Relaxed surfaces of CuAg7Sb8Mg8 (F-43m)

Miller indices refer to the conventional cell with roughly a = 12.9 Å. A slab's termination, or an adsorbate's site, needn't be the most stable one. Unless it was free, the lattice is the bulk crystal's, which may come from another functional.

A (100) slab (14 Ag, 2 Cu, 16 Mg and 16 Sb atoms), relaxed in r2SCAN+rVV10:
48
Lattice="9.1161 0 0 0 9.1161 0 0 0 27.2921" pbc="T T F"
Ag 6.769 2.317 7.854
Ag 2.347 6.799 7.854
Sb 2.255 4.304 8.634
Sb 6.861 4.812 8.634
Sb 2.149 0.104 8.865
Mg 4.176 2.225 8.914
Mg 4.94 6.891 8.914
Sb 6.967 9.013 8.865
Mg 0.201 2.202 8.961
Mg 8.915 6.914 8.961
Ag 0 4.558 10.402
Ag 4.558 4.558 10.362
Cu 0 0 10.545
Ag 4.558 0 10.479
Mg 6.826 4.537 11.922
Mg 2.29 4.579 11.922
Mg 6.879 0.025 11.992
Sb 9.11 2.227 12.022
Sb 0.006 6.889 12.022
Mg 2.237 9.091 11.992
Sb 4.577 2.305 12.066
Sb 4.539 6.811 12.066
Ag 2.265 2.305 13.621
Ag 6.851 6.811 13.621
Ag 6.863 2.293 13.671
Ag 2.253 6.823 13.671
Sb 2.253 0.019 15.226
Sb 6.863 9.097 15.226
Mg 4.533 2.321 15.3
Sb 2.331 4.552 15.27
Sb 6.785 4.564 15.27
Mg 4.583 6.795 15.3
Mg 0.021 2.268 15.37
Mg 9.095 6.848 15.37
Cu 4.558 4.558 16.747
Ag 4.558 0 16.814
Ag 0 0 16.93
Ag 0 4.558 16.89
Mg 6.76 4.357 18.331
Mg 2.356 4.759 18.331
Mg 6.783 0.382 18.378
Sb 4.662 2.409 18.427
Sb 4.454 6.707 18.427
Mg 2.333 8.734 18.378
Sb 8.862 2.303 18.658
Sb 0.254 6.813 18.658
Ag 2.241 2.211 19.439
Ag 6.876 6.905 19.439

A (100) slab (14 Ag, 2 Cu, 16 Mg and 16 Sb atoms), relaxed in r2SCAN+rVV10 with the first 24 atoms held:
48
Lattice="9.1161 0 0 0 9.1161 0 0 0 25.6799" pbc="T T F"
Cu 0 0 10.423
Ag 4.558 0 10.414
Ag 0 4.558 10.432
Ag 4.558 4.558 10.423
Mg 2.243 0 12.009
Mg 6.873 0 12.009
Sb 0 2.195 11.975
Sb 4.558 2.28 12.034
Mg 2.287 4.558 12.029
Mg 6.829 4.558 12.029
Sb 4.558 6.836 12.034
Sb 0 6.921 11.975
Ag 2.273 2.285 13.646
Ag 6.844 2.285 13.646
Ag 2.273 6.831 13.646
Ag 6.844 6.831 13.646
Sb 2.278 0 15.258
Sb 6.838 0 15.258
Mg 0 2.271 15.263
Mg 4.558 2.315 15.283
Sb 2.363 4.558 15.317
Sb 6.753 4.558 15.317
Mg 0 6.845 15.263
Mg 4.558 6.801 15.283
Ag 2.278 2.237 7.358
Ag 6.838 2.237 7.358
Ag 2.278 6.88 7.358
Ag 6.838 6.88 7.358
Sb 2.277 4.558 8.639
Sb 6.839 4.558 8.639
Sb 2.175 0 8.793
Sb 6.941 0 8.793
Mg 0 2.238 8.931
Mg 4.558 2.294 8.892
Mg 4.558 6.822 8.892
Mg 0 6.878 8.931
Ag 0 0 16.836
Cu 4.558 4.558 16.801
Ag 4.558 0 16.915
Ag 0 4.558 16.878
Mg 2.226 0 18.413
Mg 6.891 0 18.413
Sb 4.558 2.421 18.437
Mg 2.341 4.558 18.394
Mg 6.775 4.558 18.394
Sb 4.558 6.695 18.437
Sb 0 2.257 18.566
Sb 0 6.859 18.566

A (110) slab (21 Ag, 3 Cu, 24 Mg and 24 Sb atoms), relaxed in r2SCAN+rVV10 with the first 24 atoms held:
72
Lattice="9.1161 0 0 0 12.8921 0 0 0 25.8791" pbc="T T F"
Mg 4.558 1.606 11.834
Ag 2.285 3.223 11.848
Ag 6.831 3.223 11.848
Sb 0 4.835 11.843
Sb 4.558 4.894 11.758
Mg 4.558 8.032 11.806
Ag 2.273 9.669 11.836
Ag 6.844 9.669 11.836
Sb 4.558 11.281 11.841
Mg 0 1.586 11.878
Mg 0 8.052 11.85
Sb 0 11.34 11.926
Cu 0 0 14.121
Ag 4.558 0.009 14.121
Sb 2.195 1.552 14.121
Sb 6.921 1.552 14.121
Mg 2.271 4.84 14.121
Mg 6.845 4.84 14.121
Ag 0 6.446 14.121
Ag 4.558 6.437 14.121
Sb 2.278 8.057 14.121
Sb 6.838 8.057 14.121
Mg 2.243 11.306 14.121
Mg 6.873 11.306 14.121
Sb 0 5.014 7.089
Sb 4.558 11.442 7.118
Sb 0 11.374 7.164
Ag 2.32 3.498 7.3
Ag 6.796 3.498 7.3
Sb 4.558 5.135 7.303
Ag 2.311 9.848 7.328
Ag 6.805 9.848 7.328
Mg 4.558 1.667 7.398
Mg 0 1.92 7.527
Mg 4.558 8.12 7.454
Mg 0 8.229 7.496
Sb 2.3 1.648 9.471
Sb 6.816 1.648 9.471
Mg 2.349 4.932 9.536
Mg 6.767 4.932 9.536
Sb 2.356 8.015 9.522
Sb 6.76 8.015 9.522
Mg 2.267 11.332 9.516
Mg 6.85 11.332 9.516
Ag 0 6.403 9.578
Cu 4.558 6.455 9.645
Ag 4.558 12.846 9.59
Ag 0 12.887 9.589
Mg 0 1.657 16.375
Ag 2.281 3.19 16.364
Ag 6.835 3.19 16.364
Mg 0 8.094 16.435
Mg 4.558 8.158 16.373
Ag 2.255 9.667 16.39
Ag 6.861 9.667 16.39
Sb 0 11.379 16.386
Mg 4.558 1.661 16.461
Sb 0 4.853 16.477
Sb 4.558 4.876 16.477
Sb 4.558 11.327 16.492
Cu 4.558 6.694 18.408
Mg 2.31 5.082 18.457
Mg 6.807 5.082 18.457
Mg 2.277 11.555 18.453
Mg 6.839 11.555 18.453
Ag 0 0.297 18.647
Ag 4.558 0.29 18.719
Ag 0 6.736 18.69
Sb 2.411 8.135 18.807
Sb 6.705 8.135 18.807
Sb 2.276 1.837 18.862
Sb 6.84 1.837 18.862

A (210) slab (28 Ag, 4 Cu, 32 Mg and 32 Sb atoms), relaxed in r2SCAN+rVV10 with the first 28 atoms held:
96
Lattice="12.8921 0 0 -6.4461 14.4138 0 0 0 25.9311" pbc="T T F"
Cu 0 0 11.524
Ag 6.446 0 11.524
Ag 3.223 7.215 11.528
Ag 9.669 7.199 11.52
Sb 1.611 5.045 12.246
Mg -4.86 12.286 12.233
Sb -1.611 12.253 12.245
Mg 1.606 12.26 12.242
Sb 4.894 12.331 12.218
Mg -1.606 5.047 12.253
Mg 4.86 5.056 12.279
Sb 7.998 5.071 12.324
Ag 3.223 2.879 12.974
Ag 9.669 2.887 12.957
Ag 0.009 10.09 12.966
Ag 6.437 10.09 12.966
Sb 1.552 0.694 13.607
Mg 4.84 0.718 13.678
Sb 8.057 0.72 13.685
Mg 11.306 0.709 13.652
Sb 4.894 7.848 13.713
Sb -1.611 7.927 13.687
Mg 1.606 7.92 13.689
Mg 8.032 7.893 13.698
Ag 0 5.766 14.407
Cu 6.446 5.766 14.407
Ag -3.223 12.981 14.411
Ag 3.223 12.964 14.403
Sb 1.545 3.777 7.748
Sb 7.59 3.517 7.773
Ag 9.54 5.283 7.812
Sb -1.614 10.287 7.799
Sb 4.513 10.937 7.751
Ag -0.241 12.551 7.833
Mg -1.259 3.406 8.005
Mg 4.522 3.839 8.117
Mg 1.58 10.533 8.123
Mg 7.23 11.222 8.436
Ag 2.944 1.588 8.629
Ag 9.529 1.666 8.596
Ag 6.039 8.762 8.626
Cu -0.061 8.548 8.922
Mg 1.699 6.322 9.201
Sb 4.695 6.46 9.23
Sb -1.478 6.45 9.31
Mg 4.865 13.578 9.264
Sb 1.625 13.808 9.276
Sb -4.971 13.763 9.358
Mg 7.746 6.533 9.467
Mg -1.889 13.814 9.6
Ag -3.251 11.499 9.975
Ag 0.043 4.268 10.198
Ag 6.374 4.316 10.191
Ag 3.155 11.586 10.165
Sb 7.998 9.317 10.676
Sb 11.319 2.016 10.763
Sb 4.757 2.124 10.764
Mg 7.989 2.206 10.778
Sb 1.578 9.287 10.79
Mg -1.657 9.421 10.77
Mg 1.532 2.126 10.876
Mg 4.71 9.452 10.869
Mg -1.71 10.676 15.045
Mg 1.476 3.493 15.105
Sb 4.943 3.687 15.086
Mg 8.061 3.757 15.072
Sb 1.618 10.841 15.086
Sb 11.103 3.764 15.246
Sb 7.987 10.814 15.155
Mg 4.838 10.856 15.318
Ag 6.552 1.48 15.823
Ag 3.255 8.65 15.757
Ag -0.239 1.564 15.935
Ag -3.334 8.631 15.97
Mg -5.279 13.711 16.315
Sb 7.941 6.438 16.545
Mg 4.796 6.494 16.473
Mg -1.318 6.882 16.629
Sb -1.445 13.5 16.573
Sb 1.591 6.489 16.681
Mg 1.648 13.662 16.718
Sb 4.7 13.677 16.738
Cu -0.084 11.367 16.923
Ag 3.114 4.242 17.136
Mg 10.077 1.871 17.275
Ag 6.455 11.432 17.528
Mg 4.622 1.948 17.709
Mg 1.42 9.221 17.717
Ag 8.258 4.066 17.802
Ag 6.406 8.254 17.784
Mg -3.507 11.387 17.855
Sb 1.607 2.123 18.097
Sb -1.458 9.467 18.061
Sb 4.289 9.78 18.171
Ag -3.515 14.165 18.224
Sb 7.534 1.592 18.502

A (331) slab (28 Ag, 4 Cu, 32 Mg and 32 Sb atoms), relaxed in r2SCAN+rVV10 with the first 40 atoms held:
96
Lattice="9.1161 0 0 4.5581 19.8681 0 0 0 25.5959" pbc="T T F"
Cu 4.558 5.228 10.623
Ag 9.116 5.237 10.621
Ag 6.831 15.164 10.629
Ag 11.402 15.164 10.629
Mg 2.315 3.685 10.987
Mg 6.801 3.685 10.987
Mg 4.558 13.586 10.986
Mg 9.116 13.577 11.034
Sb 2.28 0.522 11.732
Sb 6.836 0.522 11.732
Sb 4.558 10.457 11.731
Sb 9.116 10.534 11.8
Ag 2.273 8.887 12.095
Ag 6.844 8.887 12.095
Ag 4.558 18.814 12.104
Ag 9.116 18.822 12.102
Mg 4.558 7.286 12.442
Mg 9.116 7.316 12.481
Mg 6.845 17.26 12.47
Mg 11.387 17.26 12.47
Sb 4.558 4.221 13.115
Sb 9.116 4.184 13.211
Sb 6.921 14.059 13.224
Sb 11.311 14.059 13.224
Ag 2.285 2.616 13.587
Ag 6.831 2.616 13.587
Cu 9.116 12.548 13.58
Ag 4.558 12.557 13.578
Mg 4.558 1.038 13.943
Mg 6.873 11.005 13.944
Mg 11.359 11.005 13.944
Mg 9.116 1.029 13.991
Sb 2.278 7.842 14.69
Sb 6.838 7.842 14.69
Sb 9.116 17.777 14.688
Sb 4.558 17.854 14.758
Ag 4.558 6.265 15.061
Ag 9.116 6.274 15.059
Ag 6.831 16.207 15.053
Ag 11.402 16.207 15.053
Sb 4.558 9.397 7.251
Sb 9.116 9.391 7.293
Sb 6.692 19.264 7.326
Sb 11.541 19.264 7.326
Ag 9.116 18.055 7.863
Ag 2.287 8.052 7.956
Ag 6.829 8.052 7.956
Cu 4.558 18.058 8.121
Mg 4.558 6.454 8.249
Mg 9.116 6.476 8.214
Mg 6.779 16.437 8.215
Mg 11.453 16.437 8.215
Sb 9.116 3.383 8.567
Sb 6.855 13.333 8.565
Sb 11.377 13.333 8.565
Sb 4.558 3.45 8.714
Ag 4.558 11.792 8.788
Ag 2.288 1.819 8.877
Ag 6.828 1.819 8.877
Ag 9.116 11.735 8.917
Mg 4.558 0.364 9.449
Mg 6.797 10.328 9.41
Mg 11.435 10.328 9.41
Mg 9.116 0.392 9.466
Sb 4.558 16.718 10.319
Sb 9.116 16.71 10.312
Sb 2.36 6.698 10.377
Sb 6.756 6.698 10.377
Mg 9.116 14.695 15.246
Mg 2.28 4.803 15.291
Mg 6.836 4.803 15.291
Mg 4.558 14.735 15.306
Sb 9.116 11.548 16.119
Sb 2.221 1.404 16.287
Sb 6.896 1.404 16.287
Sb 4.558 11.431 16.306
Cu 4.558 19.861 16.453
Ag 6.876 9.871 16.607
Ag 11.356 9.871 16.607
Ag 9.116 19.737 16.633
Mg 4.558 8.278 16.976
Mg 6.707 18.237 17.001
Mg 11.525 18.237 17.001
Mg 9.116 8.25 17.055
Mg 4.558 2.422 17.792
Mg 9.116 2.44 17.769
Ag 2.28 3.924 17.811
Ag 6.837 3.924 17.811
Sb 4.558 5.412 17.788
Sb 9.116 5.413 17.808
Mg 6.873 12.462 17.751
Mg 11.359 12.462 17.751
Ag 4.558 13.917 17.843
Ag 9.116 14.013 17.816
Sb 6.812 15.439 17.824
Sb 11.42 15.439 17.824
